Relaxed crystal structures

Yb5Si3 (P63/mcm), relaxed in r2SCAN:
{"group": "P6_3/mcm", "cell": {"a": 8.499, "c": 6.45}, "sites": [["Yb", "4d", "1/3", "2/3", 0], ["Yb", "6g", 0.2737, 0, 0.25], ["Si", "6g", 0.6213, 0, 0.25]]}

Y5Ga3 (C2/c), no spin, relaxed in r2SCAN:
{"group": "C2/c", "cell": {"a": 14.875, "b": 8.566, "c": 6.59, "beta": 91.82}, "sites": [["Y", "4e", 0, 0.2473, 0.25], ["Y", "8f", 0.1191, 0.3869, 0.7212], ["Y", "8f", 0.1662, 0.0335, 0.9987], ["Ga", "4e", 0, 0.8954, 0.25], ["Ga", "8f", 0.2044, 0.2937, 0.3121]]}
